Relaxed structures: Pm-3m ScPt(110) on I41/amd ScPO4(110)

7 cells of ScPt(110) on 4 of ScPO4(110), with [2-21] along [1-13]; the film is strained by +2.1% and −1.2% in the plane and −0.5% along its normal. The learned potential PET-MAD placed the film on the substrate, for up to three pairs of terminations. DFT then relaxed up to 6 Å on each side of the interface, with the rest of the substrate held and the rest of the film rigid, and the same atoms of each slab alone.

The interface (128 O, 32 P, 35 Pt and 67 Sc atoms), relaxed in r2SCAN+rVV10:
262
Lattice="0.6718 9.8337 0 -10.9423 0 0 0 0 43.2" pbc="T T F"
O -6.689 1.14 7.011
O -1.218 1.14 7.011
O -6.64 3.771 7.003
O -1.169 3.771 7.003
O -9.089 6.057 7.011
O -3.618 6.057 7.011
O -9.04 8.688 7.003
O -3.569 8.688 7.003
P -6.671 2.458 7.795
P -1.2 2.458 7.795
P -9.071 7.375 7.795
P -3.599 7.375 7.795
Sc -5.137 4.914 8.029
Sc 0.334 4.914 8.029
Sc -7.537 9.831 8.029
Sc -2.066 9.831 8.029
O -7.949 2.186 8.682
O -2.478 2.186 8.682
O -5.401 2.737 8.694
O 0.07 2.737 8.694
O -10.349 7.103 8.682
O -4.878 7.103 8.682
O -7.801 7.654 8.694
O -2.329 7.654 8.694
O -9.702 0.353 9.416
O -4.231 0.353 9.416
O -9.117 4.567 9.424
O -3.646 4.567 9.424
O -6.631 5.27 9.416
O -1.16 5.27 9.416
O -6.045 9.484 9.424
O -0.574 9.484 9.424
Sc -9.407 2.459 10.205
Sc -3.936 2.459 10.205
Sc -6.335 7.376 10.205
Sc -0.864 7.376 10.205
P -5.472 0.001 10.254
P -0.001 0.001 10.254
P -7.872 4.917 10.254
P -2.401 4.917 10.254
O -5.651 1.271 11.087
O -0.18 1.271 11.087
O -7.689 3.644 11.082
O -2.217 3.644 11.082
O -8.051 6.188 11.087
O -2.579 6.188 11.087
O -10.088 8.561 11.082
O -4.617 8.561 11.082
O -8.394 1.269 11.711
O -2.922 1.269 11.711
O -10.417 3.646 11.713
O -4.946 3.646 11.713
O -5.322 6.186 11.711
O 0.149 6.186 11.711
O -7.346 8.563 11.713
O -1.875 8.563 11.713
P -8.207 0 12.556
P -2.736 0 12.556
Sc -6.671 2.458 12.556
Sc -1.2 2.458 12.556
P -5.135 4.917 12.556
P 0.336 4.917 12.556
Sc -9.071 7.375 12.556
Sc -3.599 7.375 12.556
O -6.981 0.38 13.395
O -1.509 0.38 13.395
O -6.362 4.537 13.395
O -0.89 4.537 13.395
O -9.38 5.297 13.395
O -3.909 5.297 13.395
O -8.761 9.454 13.395
O -3.29 9.454 13.395
O -10.633 2.078 14.037
O -5.162 2.078 14.037
O -8.18 2.838 14.037
O -2.709 2.838 14.037
O -7.561 6.995 14.037
O -2.09 6.995 14.037
O -5.109 7.755 14.037
O 0.362 7.755 14.037
Sc -5.471 0 14.876
Sc 0 0 14.876
P -9.407 2.458 14.876
P -3.935 2.458 14.876
Sc -7.871 4.917 14.876
Sc -2.4 4.917 14.876
P -6.335 7.375 14.876
P -0.864 7.375 14.876
O -9.21 1.19 15.715
O -3.739 1.19 15.715
O -9.603 3.727 15.715
O -4.132 3.727 15.715
O -6.139 6.107 15.715
O -0.668 6.107 15.715
O -6.532 8.644 15.715
O -1.06 8.644 15.715
O -6.475 1.19 16.357
O -1.004 1.19 16.357
O -6.867 3.727 16.357
O -1.396 3.727 16.357
O -8.874 6.107 16.357
O -3.403 6.107 16.357
O -9.267 8.644 16.357
O -3.796 8.644 16.357
Sc -8.207 0 17.196
Sc -2.736 0 17.196
P -6.671 2.458 17.196
P -1.2 2.458 17.196
Sc -5.135 4.917 17.196
Sc 0.336 4.917 17.196
P -9.071 7.375 17.196
P -3.599 7.375 17.196
O -7.897 2.078 18.035
O -2.426 2.078 18.035
O -5.445 2.838 18.035
O 0.026 2.838 18.035
O -10.297 6.995 18.035
O -4.826 6.995 18.035
O -7.845 7.755 18.035
O -2.373 7.755 18.035
O -9.716 0.38 18.677
O -4.245 0.38 18.677
O -9.097 4.537 18.677
O -3.626 4.537 18.677
O -6.645 5.297 18.677
O -1.173 5.297 18.677
O -6.026 9.454 18.677
O -0.554 9.454 18.677
P -5.471 0 19.516
P 0 0 19.516
Sc -9.407 2.458 19.516
Sc -3.935 2.458 19.516
P -7.871 4.917 19.516
P -2.4 4.917 19.516
Sc -6.335 7.375 19.516
Sc -0.864 7.375 19.516
O -4.616 8.555 20.35
O -5.655 1.278 20.35
O -0.204 1.27 20.353
O -2.208 3.641 20.354
O -7.663 3.651 20.363
O -8.062 6.192 20.354
O -2.607 6.183 20.363
O -10.066 8.563 20.353
O -8.393 1.265 20.982
O -2.958 1.277 21.01
O -10.396 3.644 20.99
O -4.939 3.651 21.047
O -5.33 6.181 21.048
O 0.126 6.19 20.99
O -7.313 8.558 21.009
O -1.877 8.57 20.982
P -8.184 0.008 21.842
Sc -1.218 2.429 21.835
Sc -6.624 2.459 21.826
P 0.336 4.917 21.822
Sc -9.054 7.405 21.834
Sc -3.645 7.375 21.826
P -2.087 9.827 21.842
P -5.134 4.916 21.902
O -6.912 0.423 22.623
O -3.358 9.411 22.623
O -1.578 0.381 22.727
O -0.882 4.511 22.665
O -9.388 5.322 22.666
O -8.693 9.453 22.727
O -6.352 4.548 22.761
O -3.918 5.281 22.764
O -10.624 1.948 23.225
O -8.16 2.838 23.226
O -2.11 6.992 23.223
O 0.352 7.888 23.223
O -2.641 2.872 23.375
O -7.624 6.962 23.364
O -5.127 2.183 23.469
O -5.136 7.649 23.465
P -9.414 2.444 24.009
P -0.857 7.388 24.006
Sc -5.473 0.008 24.125
Sc -7.934 4.847 24.145
Sc -2.334 4.984 24.148
P -6.449 7.446 24.242
P -3.815 2.381 24.252
Sc -0.004 0 24.381
O -3.576 0.979 24.828
O -9.727 3.681 24.839
O -0.539 6.15 24.832
O -6.683 8.845 24.827
O -9.167 1.273 25
O -1.109 8.557 24.999
O -3.781 3.569 25.297
O -6.487 6.253 25.282
Sc -7.71 0.354 26.469
Sc -2.583 9.453 26.484
Sc -5.131 4.941 26.683
Sc -9.979 2.473 26.773
Sc -0.291 7.354 26.765
Pt -5.405 1.403 26.971
Pt -7.47 3.524 27.036
Pt -2.783 6.3 27.038
Pt -4.905 8.347 27.006
Pt -1.145 0.967 27.106
Sc -2.233 3.484 27.069
Sc -8.033 6.346 27.067
Pt -9.136 8.852 27.096
Pt -10.598 4.915 27.444
Pt -8.55 1.401 29.144
Sc -6.06 2.742 29.145
Pt -1.695 8.434 29.137
Sc -3.05 1.387 29.205
Pt -3.735 4.2 29.179
Pt -6.512 5.642 29.169
Sc -4.175 7.091 29.165
Sc -7.192 8.446 29.197
Sc -10.929 0.002 29.266
Sc -8.979 4.214 29.303
Sc -1.262 5.618 29.307
Pt -5.456 0.003 29.414
Pt -0.56 2.798 29.352
Pt -9.684 7.036 29.353
Sc -6.974 0.701 31.512
Pt -1.502 0.701 31.512
Sc -10.004 2.106 31.512
Pt -4.533 2.106 31.512
Pt -7.563 3.51 31.512
Sc -2.092 3.51 31.512
Pt -10.594 4.915 31.512
Sc -5.123 4.915 31.512
Sc -8.153 6.32 31.512
Pt -2.682 6.32 31.512
Pt -5.712 7.725 31.512
Sc -0.241 7.725 31.512
Pt -8.743 9.13 31.512
Sc -3.271 9.13 31.512
Pt -8.498 1.399 33.817
Sc -3.018 1.398 33.788
Sc -6.049 2.803 33.788
Pt -0.586 2.803 33.817
Sc -9.079 4.208 33.788
Pt -3.616 4.208 33.817
Pt -6.646 5.613 33.817
Sc -1.167 5.613 33.788
Pt -9.677 7.018 33.817
Sc -4.198 7.018 33.788
Sc -7.228 8.422 33.788
Pt -1.765 8.423 33.817
Sc -10.259 9.827 33.788
Pt -4.795 9.828 33.817
Pt -1.505 0.69 35.856
Pt -4.536 2.095 35.856
Pt -7.566 3.499 35.856
Pt -10.597 4.904 35.856
Pt -2.685 6.309 35.856
Pt -5.715 7.714 35.856
Pt -8.745 9.119 35.856
Sc -6.977 0.694 36.122
Sc -10.007 2.099 36.122
Sc -2.095 3.503 36.122
Sc -5.125 4.908 36.122
Sc -8.156 6.313 36.122
Sc -0.244 7.718 36.122
Sc -3.274 9.123 36.122

The strained slab of Pm-3m ScPt(110) alone (35 Pt and 35 Sc atoms), relaxed in r2SCAN+rVV10:
70
Lattice="0.6718 9.8337 0 -10.9423 0 0 0 0 22.4" pbc="T T F"
Sc -6.971 0.704 6.593
Sc -10.001 2.108 6.593
Sc -2.09 3.512 6.593
Sc -5.12 4.918 6.593
Sc -8.15 6.324 6.593
Sc -0.239 7.727 6.593
Sc -3.269 9.131 6.593
Pt -1.5 0.702 6.867
Pt -4.53 2.107 6.868
Pt -7.56 3.514 6.868
Pt -10.591 4.917 6.866
Pt -2.679 6.321 6.868
Pt -5.709 7.728 6.869
Pt -8.739 9.133 6.867
Sc -10.926 0.002 8.935
Pt -5.456 0.001 8.919
Pt -8.488 1.408 8.918
Sc -3.014 1.405 8.936
Sc -6.045 2.812 8.936
Pt -0.575 2.811 8.917
Sc -9.076 4.217 8.935
Pt -3.604 4.214 8.918
Pt -6.637 5.622 8.918
Sc -1.163 5.62 8.935
Pt -9.666 7.026 8.917
Sc -4.194 7.025 8.936
Sc -7.225 8.431 8.936
Pt -1.753 8.428 8.918
Sc -6.97 0.704 11.203
Pt -1.499 0.704 11.203
Sc -10 2.109 11.203
Pt -4.529 2.109 11.203
Pt -7.559 3.514 11.203
Sc -2.088 3.514 11.203
Pt -10.59 4.919 11.203
Sc -5.119 4.919 11.203
Sc -8.149 6.324 11.203
Pt -2.678 6.324 11.203
Pt -5.708 7.728 11.203
Sc -0.237 7.728 11.203
Pt -8.739 9.133 11.203
Sc -3.268 9.133 11.203
Pt -8.494 1.402 13.509
Sc -3.015 1.402 13.48
Sc -6.045 2.807 13.48
Pt -0.582 2.807 13.509
Sc -9.075 4.211 13.48
Pt -3.612 4.212 13.509
Pt -6.643 5.617 13.509
Sc -1.163 5.616 13.48
Pt -9.673 7.021 13.509
Sc -4.194 7.021 13.48
Sc -7.224 8.426 13.48
Pt -1.761 8.426 13.509
Sc -10.255 9.831 13.48
Pt -4.792 9.831 13.509
Pt -1.502 0.693 15.548
Pt -4.532 2.098 15.548
Pt -7.562 3.503 15.548
Pt -10.593 4.908 15.548
Pt -2.681 6.312 15.548
Pt -5.711 7.717 15.548
Pt -8.742 9.122 15.548
Sc -6.973 0.697 15.814
Sc -10.003 2.102 15.814
Sc -2.091 3.507 15.814
Sc -5.122 4.912 15.814
Sc -8.152 6.316 15.814
Sc -0.24 7.721 15.814
Sc -3.271 9.126 15.814
